Relaxed structures from a DFT study of these cases:
- MoCl5 adsorbed on a full inhibitor layer of pyridine (bound by pyridine → pyridine*; 2.5 per nm²) on bare Ru(0001)
- the reaction MoCl5 → MoCl4* + Cl* at a full inhibitor layer of pyridine (bound by pyridine → pyridine*; 2.5 per nm²) on bare Ru(0001)
- MoCl5 adsorbed on a full inhibitor layer of pyridine (bound by pyridine → pyridine*; 2.5 per nm²), less one molecule per cell, on bare Ru(0001)
- the reaction MoCl5 → MoCl4* + Cl* at a full inhibitor layer of pyridine (bound by pyridine → pyridine*; 2.5 per nm²), less one molecule per cell, on bare Ru(0001)

They can include metastable forms and reference structures, such as a clean host or a free molecule. Learned potentials proposed many of the starting structures, and made any amorphous part.

A slab (C15Cl5H15MoN3Ru100, net moment 0.4 μB), relaxed in r2SCAN+rVV10 with the first 50 atoms held:
139
Lattice="13.485 0 0 -6.7425 11.6784 0 0 0 22.5" pbc="T T F"
Ru 0 1.557 6
Ru 2.697 1.557 6
Ru 5.394 1.557 6
Ru 8.091 1.557 6
Ru 10.788 1.557 6
Ru -1.349 3.893 6
Ru 1.348 3.893 6
Ru 4.045 3.893 6
Ru 6.742 3.893 6
Ru 9.439 3.893 6
Ru -2.697 6.229 6
Ru 0 6.229 6
Ru 2.697 6.229 6
Ru 5.394 6.229 6
Ru 8.091 6.229 6
Ru -4.046 8.564 6
Ru -1.349 8.564 6
Ru 1.348 8.564 6
Ru 4.045 8.564 6
Ru 6.742 8.564 6
Ru -5.394 10.9 6
Ru -2.697 10.9 6
Ru 0 10.9 6
Ru 2.697 10.9 6
Ru 5.394 10.9 6
Ru 1.348 0.779 8.126
Ru 4.045 0.779 8.126
Ru 6.742 0.779 8.126
Ru 9.439 0.779 8.126
Ru 12.136 0.779 8.126
Ru 0 3.114 8.126
Ru 2.697 3.114 8.126
Ru 5.394 3.114 8.126
Ru 8.091 3.114 8.126
Ru 10.788 3.114 8.126
Ru -1.349 5.45 8.126
Ru 1.348 5.45 8.126
Ru 4.045 5.45 8.126
Ru 6.742 5.45 8.126
Ru 9.439 5.45 8.126
Ru -2.697 7.786 8.126
Ru 0 7.786 8.126
Ru 2.697 7.786 8.126
Ru 5.394 7.786 8.126
Ru 8.091 7.786 8.126
Ru -4.046 10.121 8.126
Ru -1.349 10.121 8.126
Ru 1.348 10.121 8.126
Ru 4.045 10.121 8.126
Ru 6.742 10.121 8.126
Ru 5.403 1.55 10.245
Ru 2.693 1.552 10.232
Ru 10.788 1.557 10.232
Ru -1.353 3.884 10.235
Ru 4.033 3.898 10.207
Ru 0.019 6.215 10.222
Ru 5.401 6.228 10.245
Ru 4.051 8.565 10.236
Ru 6.748 8.561 10.24
Ru 2.69 10.895 10.244
Ru 0.002 1.561 10.26
Ru 8.074 1.564 10.277
Ru 1.342 3.883 10.276
Ru 6.753 3.885 10.256
Ru 9.444 3.889 10.254
Ru -2.699 6.223 10.257
Ru 2.698 6.224 10.267
Ru 8.091 6.222 10.263
Ru -4.045 8.569 10.251
Ru -1.349 8.565 10.258
Ru 1.353 8.57 10.25
Ru -5.393 10.887 10.263
Ru -2.69 10.885 10.259
Ru 0.001 10.896 10.252
Ru 5.393 10.886 10.267
Ru 1.318 0.76 12.278
Ru 4.006 0.796 12.28
Ru 9.471 0.782 12.263
Ru 12.141 0.771 12.276
Ru 2.745 3.079 12.302
Ru 5.421 3.113 12.264
Ru 10.811 3.087 12.272
Ru 4.054 5.428 12.266
Ru 6.717 5.447 12.328
Ru 9.434 5.437 12.278
Ru -2.678 7.762 12.321
Ru 0.01 7.774 12.264
Ru 2.681 7.769 12.337
Ru 5.393 7.78 12.316
Ru -1.305 10.087 12.295
Ru 1.334 10.09 12.301
Ru 6.747 10.165 12.289
Ru 6.749 0.743 12.398
Ru -0.02 3.04 12.417
Ru 8.135 3.089 12.413
Ru -1.374 5.434 12.35
Ru 1.374 5.447 12.358
Ru 8.1 7.775 12.357
Ru -4.067 10.154 12.413
Ru 4.046 10.171 12.382
C -1.035 3.448 14.447
N 0.908 5.56 14.429
C -0.461 5.849 14.375
C -4.213 7.316 14.399
C 3.763 7.373 14.399
N -2.883 7.723 14.411
N 5.008 7.984 14.381
C -2.636 9.072 14.41
C 5.01 9.368 14.401
C 2.581 9.524 14.427
Cl 3.841 2.011 14.454
Mo 6.362 2.633 14.538
C 1.281 4.26 14.484
C -1.463 4.842 14.462
C 2.543 8.092 14.497
C 8.176 8.213 14.51
C -5.004 9.635 14.51
C 3.849 10.178 14.544
C 0.36 3.158 14.551
H -1.605 9.348 14.647
C -3.651 10.066 14.558
Cl 8.752 2.939 14.746
Cl 6.28 5.117 14.679
H 3.78 6.321 14.683
H 9.116 6.27 14.673
H -0.722 6.858 14.691
H 5.965 9.809 14.66
H 1.691 10.082 14.718
Cl 6.669 0.236 14.752
H 11.744 2.698 14.794
H 2.31 4.093 14.783
H -2.418 5.087 14.91
H 1.668 7.577 14.868
H 7.238 7.858 14.924
H -5.744 10.335 14.876
H 0.708 2.223 14.975
H -3.381 11.035 14.959
H 3.92 11.178 14.953
Cl 5.932 2.761 16.872

A slab (C15Cl5H15MoN3Ru100, net moment 0.5 μB), relaxed in r2SCAN+rVV10 with the first 50 atoms held:
139
Lattice="13.485 0 0 -6.7425 11.6784 0 0 0 22.5" pbc="T T F"
Ru 0 1.557 6
Ru 2.697 1.557 6
Ru 5.394 1.557 6
Ru 8.091 1.557 6
Ru 10.788 1.557 6
Ru -1.349 3.893 6
Ru 1.348 3.893 6
Ru 4.045 3.893 6
Ru 6.742 3.893 6
Ru 9.439 3.893 6
Ru -2.697 6.229 6
Ru 0 6.229 6
Ru 2.697 6.229 6
Ru 5.394 6.229 6
Ru 8.091 6.229 6
Ru -4.046 8.564 6
Ru -1.349 8.564 6
Ru 1.348 8.564 6
Ru 4.045 8.564 6
Ru 6.742 8.564 6
Ru -5.394 10.9 6
Ru -2.697 10.9 6
Ru 0 10.9 6
Ru 2.697 10.9 6
Ru 5.394 10.9 6
Ru 1.348 0.779 8.126
Ru 4.045 0.779 8.126
Ru 6.742 0.779 8.126
Ru 9.439 0.779 8.126
Ru 12.136 0.779 8.126
Ru 0 3.114 8.126
Ru 2.697 3.114 8.126
Ru 5.394 3.114 8.126
Ru 8.091 3.114 8.126
Ru 10.788 3.114 8.126
Ru -1.349 5.45 8.126
Ru 1.348 5.45 8.126
Ru 4.045 5.45 8.126
Ru 6.742 5.45 8.126
Ru 9.439 5.45 8.126
Ru -2.697 7.786 8.126
Ru 0 7.786 8.126
Ru 2.697 7.786 8.126
Ru 5.394 7.786 8.126
Ru 8.091 7.786 8.126
Ru -4.046 10.121 8.126
Ru -1.349 10.121 8.126
Ru 1.348 10.121 8.126
Ru 4.045 10.121 8.126
Ru 6.742 10.121 8.126
Ru 0 1.549 10.24
Ru 5.404 1.547 10.243
Ru 2.698 1.553 10.226
Ru 10.79 1.567 10.236
Ru -1.357 3.875 10.248
Ru 4.041 3.898 10.204
Ru -2.714 6.227 10.245
Ru 0.015 6.219 10.226
Ru 5.396 6.239 10.243
Ru -4.048 8.568 10.245
Ru 4.053 8.564 10.239
Ru 6.736 8.561 10.243
Ru 2.684 10.9 10.238
Ru 8.079 1.566 10.285
Ru 1.357 3.893 10.264
Ru 6.756 3.887 10.254
Ru 9.455 3.882 10.257
Ru 2.695 6.211 10.256
Ru 8.082 6.224 10.267
Ru -1.356 8.57 10.255
Ru 1.352 8.581 10.251
Ru -5.386 10.884 10.258
Ru -2.691 10.883 10.263
Ru 0.009 10.892 10.256
Ru 5.401 10.889 10.257
Ru 1.332 0.762 12.263
Ru 4.008 0.795 12.281
Ru 9.472 0.784 12.27
Ru 12.162 0.765 12.271
Ru 0.02 3.054 12.325
Ru 2.751 3.08 12.296
Ru 5.417 3.107 12.254
Ru 4.04 5.423 12.271
Ru 9.423 5.447 12.274
Ru -1.386 5.459 12.31
Ru 6.69 5.463 12.319
Ru 2.651 7.73 12.311
Ru -2.702 7.77 12.322
Ru -0.001 7.78 12.262
Ru -1.312 10.089 12.295
Ru 4.07 10.167 12.347
Ru 6.751 10.172 12.29
Ru 6.758 0.735 12.396
Ru 8.137 3.102 12.42
Ru 10.853 3.082 12.375
Ru 1.323 5.423 12.35
Ru 5.357 7.805 12.351
Ru 8.079 7.764 12.359
Ru 1.385 10.076 12.357
Ru -4.048 10.159 12.392
Cl 3.736 1.995 14.444
C -1.717 3.465 14.439
N 0.682 5.185 14.371
C -0.614 5.712 14.382
C 9.165 7.34 14.399
C 3.569 7.446 14.408
N -3.001 7.802 14.405
N 4.761 8.156 14.383
C -2.821 9.163 14.415
C 2.116 9.474 14.438
C 4.605 9.548 14.429
C -0.365 2.94 14.515
C 0.75 3.807 14.454
C -1.79 4.917 14.457
C 2.279 8.031 14.476
C 8.033 8.188 14.509
C -5.218 9.613 14.463
C 3.357 10.222 14.504
Mo 6.221 2.67 14.55
Cl 6.008 5.16 14.619
H -1.805 9.491 14.648
C -3.883 10.108 14.552
H 1.723 3.43 14.738
H 9.045 6.295 14.687
H 3.665 6.397 14.68
H -0.692 6.755 14.688
Cl 6.636 0.311 14.768
Cl 8.543 3.105 14.803
H 5.483 10.084 14.769
H 7.472 10.282 14.778
H -0.206 1.941 14.907
H -2.68 5.386 14.852
H 1.479 7.404 14.851
H 7.097 7.811 14.907
H 3.334 11.236 14.891
H 11.011 2.921 14.998
H 1.262 9.887 14.969
H -3.671 11.088 14.962
Cl 5.726 2.835 16.867

A slab (C15Cl5H15MoN3Ru100, net moment 0.7 μB), relaxed in r2SCAN+rVV10 with the first 50 atoms held:
139
Lattice="13.485 0 0 -6.7425 11.6784 0 0 0 22.5" pbc="T T F"
Ru 0 1.557 6
Ru 2.697 1.557 6
Ru 5.394 1.557 6
Ru 8.091 1.557 6
Ru 10.788 1.557 6
Ru -1.349 3.893 6
Ru 1.348 3.893 6
Ru 4.045 3.893 6
Ru 6.742 3.893 6
Ru 9.439 3.893 6
Ru -2.697 6.229 6
Ru 0 6.229 6
Ru 2.697 6.229 6
Ru 5.394 6.229 6
Ru 8.091 6.229 6
Ru -4.046 8.564 6
Ru -1.349 8.564 6
Ru 1.348 8.564 6
Ru 4.045 8.564 6
Ru 6.742 8.564 6
Ru -5.394 10.9 6
Ru -2.697 10.9 6
Ru 0 10.9 6
Ru 2.697 10.9 6
Ru 5.394 10.9 6
Ru 1.348 0.779 8.126
Ru 4.045 0.779 8.126
Ru 6.742 0.779 8.126
Ru 9.439 0.779 8.126
Ru 12.136 0.779 8.126
Ru 0 3.114 8.126
Ru 2.697 3.114 8.126
Ru 5.394 3.114 8.126
Ru 8.091 3.114 8.126
Ru 10.788 3.114 8.126
Ru -1.349 5.45 8.126
Ru 1.348 5.45 8.126
Ru 4.045 5.45 8.126
Ru 6.742 5.45 8.126
Ru 9.439 5.45 8.126
Ru -2.697 7.786 8.126
Ru 0 7.786 8.126
Ru 2.697 7.786 8.126
Ru 5.394 7.786 8.126
Ru 8.091 7.786 8.126
Ru -4.046 10.121 8.126
Ru -1.349 10.121 8.126
Ru 1.348 10.121 8.126
Ru 4.045 10.121 8.126
Ru 6.742 10.121 8.126
Ru 2.702 1.553 10.219
Ru 5.407 1.563 10.246
Ru 10.789 1.551 10.234
Ru -1.355 3.886 10.236
Ru 4.045 3.897 10.224
Ru 9.444 3.891 10.249
Ru -2.7 6.224 10.249
Ru 0.015 6.221 10.211
Ru -1.35 8.564 10.249
Ru 4.049 8.564 10.236
Ru 6.745 8.562 10.24
Ru -2.691 10.89 10.242
Ru 2.692 10.891 10.246
Ru -0.009 1.562 10.261
Ru 8.075 1.559 10.269
Ru 1.342 3.882 10.263
Ru 6.736 3.88 10.258
Ru 2.701 6.227 10.263
Ru 5.397 6.215 10.26
Ru 8.082 6.223 10.262
Ru -4.045 8.566 10.251
Ru 1.355 8.57 10.251
Ru -5.399 10.882 10.261
Ru 0.003 10.892 10.258
Ru 5.394 10.888 10.268
Ru 6.742 0.725 12.344
Ru 1.341 0.773 12.292
Ru 4.016 0.797 12.268
Ru 9.465 0.781 12.267
Ru 12.134 0.769 12.277
Ru 2.731 3.079 12.294
Ru 8.169 3.087 12.346
Ru 10.802 3.077 12.28
Ru -1.382 5.446 12.335
Ru 1.365 5.447 12.345
Ru 4.035 5.414 12.281
Ru 9.429 5.443 12.266
Ru -2.678 7.767 12.325
Ru 0.007 7.773 12.26
Ru 2.676 7.769 12.338
Ru 5.393 7.784 12.312
Ru -1.313 10.082 12.283
Ru 1.333 10.102 12.309
Ru 6.741 10.157 12.287
Ru -0.034 3.073 12.394
Ru 5.37 3.104 12.43
Ru 6.728 5.457 12.355
Ru 8.1 7.777 12.354
Ru -4.061 10.126 12.4
Ru 4.047 10.167 12.388
Cl 2.666 1.427 14.231
C -0.469 5.922 14.343
C -1.254 3.595 14.414
C -1.558 5.007 14.45
N 0.87 5.516 14.417
C 9.244 7.318 14.392
C 3.822 7.369 14.402
N -2.893 7.661 14.414
N 5.042 8.019 14.38
C -2.579 8.989 14.417
C 5.004 9.406 14.398
C 2.569 9.483 14.42
Mo 6.238 2.998 14.521
C 1.116 4.187 14.508
C 2.576 8.047 14.499
C 8.191 8.266 14.501
C -4.923 9.671 14.499
C -3.549 10.028 14.542
C 3.816 10.177 14.544
C 0.1 3.181 14.565
H -0.639 6.956 14.641
Cl 8.689 2.902 14.713
H 11.448 2.895 14.705
H 3.874 6.312 14.675
H 9.04 6.282 14.668
H -1.542 9.22 14.674
H 5.948 9.875 14.662
H 1.655 10.016 14.698
Cl 6.356 0.545 14.766
H 2.134 3.929 14.786
Cl 6.552 5.376 14.796
H -2.496 5.337 14.874
H 1.722 7.503 14.879
H 7.24 7.956 14.919
H -5.629 10.408 14.867
H -3.224 10.974 14.944
H 0.337 2.212 14.981
H 3.852 11.179 14.955
Cl 4.626 3.128 16.198
